Relaxed surfaces of La7Te6Pt2Rh2K (P-3m1)

Miller indices refer to the conventional cell with roughly a = 4.4 Å, c = 32.4 Å. A slab's termination, or an adsorbate's site, needn't be the most stable one. Unless it was free, the lattice is the bulk crystal's, which may come from another functional.

A (0001) slab with La3Te4 beyond the crystal's formula (1 K, 10 La, 2 Pt, 2 Rh and 10 Te atoms), relaxed in r2SCAN+rVV10:
25
Lattice="4.4231 0 0 -2.2116 3.8305 0 0 0 59.8331" pbc="T T F"
Te 0 0 7.867
La 0 2.554 9.587
Te 2.212 1.277 11.732
La 0 0 13.752
Te 0 2.554 15.652
La 2.212 1.277 17.562
Te 0 0 19.566
La 0 2.554 21.721
Pt 0 0 23.609
Rh 2.212 1.277 23.558
La 0 2.554 25.64
Te 2.212 1.277 27.572
K 0 0 29.917
Te 0 2.554 32.261
La 2.212 1.277 34.193
Pt 0 0 36.224
Rh 0 2.554 36.275
La 2.212 1.277 38.113
Te 0 0 40.267
La 0 2.554 42.271
Te 2.212 1.277 44.181
La 0 0 46.081
Te 0 2.554 48.101
La 2.212 1.277 50.246
Te 0 0 51.966

A (0001) slab (2 K, 14 La, 4 Pt, 4 Rh and 12 Te atoms), relaxed in r2SCAN+rVV10:
36
Lattice="4.4231 0 0 0 7.6611 0 0 0 48.0919" pbc="T T F"
K 0 0.01 8.174
Te 0 2.607 10.161
Te 2.212 6.333 10.169
La 2.212 1.295 12.076
La 0 5.092 12.124
Pt 0 0.002 14.13
Pt 2.212 3.831 14.141
Rh 0 2.553 14.187
Rh 2.212 6.387 14.187
La 2.212 1.276 16.026
La 0 5.111 16.036
Te 0 0.003 18.176
Te 2.212 3.83 18.176
La 0 2.556 20.16
La 2.212 6.384 20.16
Te 2.212 1.277 22.098
Te 0 5.108 22.097
La 2.212 3.832 24.044
La 0 7.66 24.047
Te 0 2.554 25.994
Te 2.212 6.383 25.994
La 2.212 1.275 27.932
La 0 5.108 27.932
Te 0 0.001 29.916
Te 2.212 3.828 29.916
La 0 2.555 32.066
La 2.212 6.38 32.056
Rh 2.212 1.278 33.905
Rh 0 5.105 33.905
Pt 0 -0.001 33.951
Pt 2.212 3.829 33.962
La 0 2.535 36.016
La 2.212 6.399 35.968
Te 2.212 1.224 37.931
Te 0 5.159 37.923
K 2.212 3.82 39.918

A (0001) slab with LaTe2 beyond the crystal's formula (1 K, 8 La, 2 Pt, 2 Rh and 8 Te atoms), relaxed in r2SCAN+rVV10:
21
Lattice="4.4231 0 0 -2.2116 3.8305 0 0 0 51.9877" pbc="T T F"
Te 2.212 1.277 7.829
La 0 0 9.551
Te 0 2.554 11.692
La 2.212 1.277 13.683
Te 0 0 15.639
La 0 2.554 17.77
Rh 2.212 1.277 19.625
Pt 0 0 19.681
La 0 2.554 21.715
Te 2.212 1.277 23.652
K 0 0 25.994
Te 0 2.554 28.336
La 2.212 1.277 30.272
Pt 0 0 32.307
Rh 0 2.554 32.363
La 2.212 1.277 34.218
Te 0 0 36.349
La 0 2.554 38.305
Te 2.212 1.277 40.295
La 0 0 42.437
Te 0 2.554 44.158

A (0001) slab with KLa6Pt2Rh2Te6 beyond the crystal's formula (2 K, 13 La, 4 Pt, 4 Rh and 12 Te atoms), relaxed in r2SCAN+rVV10:
35
Lattice="4.4231 0 0 -2.2116 3.8305 0 0 0 76.6479" pbc="T T F"
Te 0 2.554 7.869
La 2.212 1.277 9.586
Te 0 0 11.748
La 0 2.554 13.914
Pt 0 0 15.808
Rh 2.212 1.277 15.75
La 0 2.554 17.824
Te 2.212 1.277 19.756
K 0 0 22.111
Te 0 2.554 24.448
La 2.212 1.277 26.387
Pt 0 0 28.415
Rh 0 2.554 28.47
La 2.212 1.277 30.315
Te 0 0 32.455
La 0 2.554 34.439
Te 2.212 1.277 36.377
La 0 0 38.324
Te 0 2.554 40.271
La 2.212 1.277 42.209
Te 0 0 44.192
La 0 2.554 46.333
Pt 0 0 48.233
Rh 2.212 1.277 48.178
La 0 2.554 50.261
Te 2.212 1.277 52.2
K 0 0 54.537
Te 0 2.554 56.892
La 2.212 1.277 58.824
Pt 0 0 60.84
Rh 0 2.554 60.897
La 2.212 1.277 62.734
Te 0 0 64.9
La 0 2.554 67.062
Te 2.212 1.277 68.778

A (0001) slab with K beyond the crystal's formula (2 K, 7 La, 2 Pt, 2 Rh and 6 Te atoms), relaxed in r2SCAN+rVV10:
19
Lattice="4.4231 0 0 -2.2116 3.8305 0 0 0 48.0919" pbc="T T F"
K 0 0 7.978
Te 0 2.554 10.119
La 2.212 1.277 12.148
Pt 0 0 14.127
Rh 0 2.554 14.158
La 2.212 1.277 16.043
Te 0 0 18.176
La 0 2.554 20.156
Te 2.212 1.277 22.095
La 0 0 24.046
Te 0 2.554 25.996
La 2.212 1.277 27.936
Te 0 0 29.916
La 0 2.554 32.049
Rh 2.212 1.277 33.933
Pt 0 0 33.965
La 0 2.554 35.944
Te 2.212 1.277 37.973
K 0 0 40.114
